Relaxed structures: GaAs0.9375P0.0625/Ge0.9375Sn0.0625 on Ge(110)

Each layer is strained to the substrate's lattice, and an alloy is one quasirandom cell.

A superlattice of the two layers (As30Ga32Ge60P2Sn4), relaxed in r2SCAN:
128
Lattice="7.9903 0 0 0 11.3 0 0 0 32.1548" pbc="T T T"
Ga 0.001 11.286 0.935
Ga 3.993 0.02 0.966
As 5.97 4.165 1.011
Ga 3.983 5.621 0.975
As 2.015 9.874 1.006
As 2.016 4.154 1.077
Ga 0.006 5.534 1.097
As 5.975 9.882 1.08
As 4.006 1.299 3.042
As 7.976 1.299 3.007
Ga 2.002 2.682 3.035
Ga 5.984 2.718 2.993
As 4.007 6.994 3.007
As 7.977 6.995 3.05
Ga 1.999 8.385 2.981
Ga 5.989 8.434 3.072
As 1.994 4.158 4.985
As 5.994 4.159 4.974
Ga -0.001 5.573 5.024
Ga 3.994 5.567 4.992
As 1.994 9.802 4.977
P 5.994 9.798 5.015
Ga 4.042 11.16 5.011
Ga 7.941 11.172 4.996
Ga 5.992 8.42 6.948
As 4 1.317 6.979
As 7.983 1.319 6.973
Ga 1.998 2.73 6.966
Ga 5.991 2.739 6.968
As 4.002 6.988 6.979
As 7.982 6.991 7.002
Ga 1.997 8.387 6.97
As 1.998 4.15 8.965
As 5.992 4.151 8.965
Ga 4 5.571 8.976
Ga 7.985 5.569 8.985
As 1.998 9.804 8.965
As 5.992 9.808 8.964
Ga 3.995 11.217 8.978
Ga 7.989 11.217 8.975
As 4.001 1.32 10.979
As 7.984 1.32 10.979
Ga 1.998 2.73 10.961
Ga 5.992 2.738 10.958
As 4.002 6.989 10.976
As 7.983 6.99 10.975
Ga 1.998 8.389 10.959
Ga 5.992 8.422 10.981
As 1.998 4.146 12.944
Ga 0 5.554 12.95
As 1.998 9.803 12.947
P 5.992 9.801 12.908
As 5.992 4.146 12.952
Ga 3.995 5.558 12.963
Ga 4.043 11.166 12.952
Ga 7.943 11.166 12.956
As 4.008 1.34 14.925
As 7.978 1.341 14.933
As 4.006 7.039 14.924
As 7.979 7.039 14.895
Ga 5.994 8.5 14.888
Ga 1.998 2.757 14.956
Ga 5.992 2.791 14.992
Ga 1.996 8.448 14.982
Ge 1.996 4.261 16.869
Ge 5.996 4.269 16.929
Ge 0.009 5.676 16.925
Ge 1.994 9.904 16.938
Ge 5.997 9.908 16.872
Ge 0.001 0.022 17.005
Ge 3.995 0.007 16.986
Ge 3.987 5.667 16.961
Ge 5.994 8.476 18.843
Ge 3.975 1.53 18.909
Ge 2.008 2.954 18.922
Ge 0.024 7.116 18.893
Ge 3.976 7.116 18.94
Ge 0.022 1.533 18.952
Ge 5.984 2.911 18.962
Ge 2.001 8.569 18.985
Ge 3.917 0.207 20.948
Ge 7.987 5.656 20.852
Sn 5.978 9.982 20.948
Ge 0.087 0.168 20.982
Ge 2.016 4.295 20.972
Ge 5.974 4.289 20.981
Ge 3.997 5.741 20.982
Ge 2.023 10.007 20.984
Ge 0.016 1.515 23.024
Ge 3.982 1.52 23.015
Ge 1.997 2.938 23.031
Ge 5.996 2.918 23.023
Sn 0.014 7.121 22.985
Ge 3.975 7.131 23.022
Ge 2.082 8.652 23.017
Ge 5.901 8.576 23.102
Ge 0.004 0.092 25.034
Ge 3.993 0.114 25.043
Ge 3.977 5.725 25.032
Ge 2.013 4.296 25.061
Ge 5.977 4.3 25.061
Ge 0.015 5.652 25.101
Ge 2.014 9.992 25.059
Ge 5.978 9.99 25.067
Ge 0.015 1.516 27.043
Ge 3.981 1.514 27.04
Ge 0.018 7.12 27.032
Ge 3.982 7.124 27.04
Ge 5.994 8.495 27.001
Ge 2.014 2.919 27.064
Ge 5.977 2.896 27.07
Ge 2.003 8.569 27.069
Ge 7.986 5.685 28.996
Ge 0.088 0.174 29.083
Ge 3.918 0.201 29.072
Ge 2.012 4.317 29.086
Ge 5.977 4.309 29.075
Ge 3.998 5.759 29.083
Ge 2.02 10.009 29.079
Sn 5.982 9.983 29.124
Ge 0.021 1.472 31.146
Ge 1.996 2.904 31.116
Ge 5.994 2.861 31.073
Ge 2.075 8.589 31.079
Ge 3.975 1.477 31.152
Sn 0.024 7.043 31.188
Ge 3.964 7.068 31.165
Ge 5.906 8.497 31.235
